Relaxed crystal structures

K2AgBiCl6 (Fm-3m), relaxed in r2SCAN+rVV10:
{"group": "Fm-3m", "cell": {"a": 10.628}, "sites": [["K", "8c", 0.25, 0.25, 0.25], ["Ag", "4a", 0, 0, 0], ["Bi", "4b", 0.5, 0.5, 0.5], ["Cl", "24e", 0.2478, 0, 0]]}

Cs2AgBiI6 (Fm-3m), relaxed in r2SCAN+rVV10:
{"group": "Fm-3m", "cell": {"a": 12.015}, "sites": [["Cs", "8c", 0.25, 0.25, 0.25], ["Ag", "4a", 0, 0, 0], ["Bi", "4b", 0.5, 0.5, 0.5], ["I", "24e", 0.2459, 0, 0]]}

Cs2AgSbI6 (P-3m1), relaxed in r2SCAN+rVV10:
{"group": "P-3m1", "cell": {"a": 8.285, "c": 7.035}, "sites": [["Cs", "2d", "1/3", "2/3", 0.7601], ["Ag", "1b", 0, 0, 0.5], ["Sb", "1a", 0, 0, 0], ["I", "6i", 0.1719, -0.1719, 0.2468]]}

Rb2AgBiI6 (P-3m1), relaxed in r2SCAN+rVV10:
{"group": "P-3m1", "cell": {"a": 8.293, "c": 7.025}, "sites": [["Rb", "2d", "1/3", "2/3", 0.7798], ["Ag", "1b", 0, 0, 0.5], ["Bi", "1a", 0, 0, 0], ["I", "6i", 0.1741, -0.1741, 0.2516]]}

Rb2AgBiI6 (P-3), relaxed in r2SCAN+rVV10:
{"group": "P-3", "cell": {"a": 8.303, "c": 6.954}, "sites": [["Rb", "2d", "1/3", "2/3", 0.293], ["Ag", "1a", 0, 0, 0], ["Bi", "1b", 0, 0, 0.5], ["I", "6g", 0.1166, 0.3461, 0.7519]]}

Rb2AgSbI6 (P-3), relaxed in r2SCAN+rVV10:
{"group": "P-3", "cell": {"a": 8.24, "c": 6.943}, "sites": [["Rb", "2d", "1/3", "2/3", 0.287], ["Ag", "1a", 0, 0, 0], ["Sb", "1b", 0, 0, 0.5], ["I", "6g", 0.1214, 0.3441, 0.7474]]}

K2AgSbI6 (P-3), relaxed in r2SCAN+rVV10:
{"group": "P-3", "cell": {"a": 8.155, "c": 7.091}, "sites": [["K", "2d", "1/3", "2/3", 0.3677], ["Ag", "1a", 0, 0, 0], ["Sb", "1b", 0, 0, 0.5], ["I", "6g", 0.0847, 0.3365, 0.7487]]}
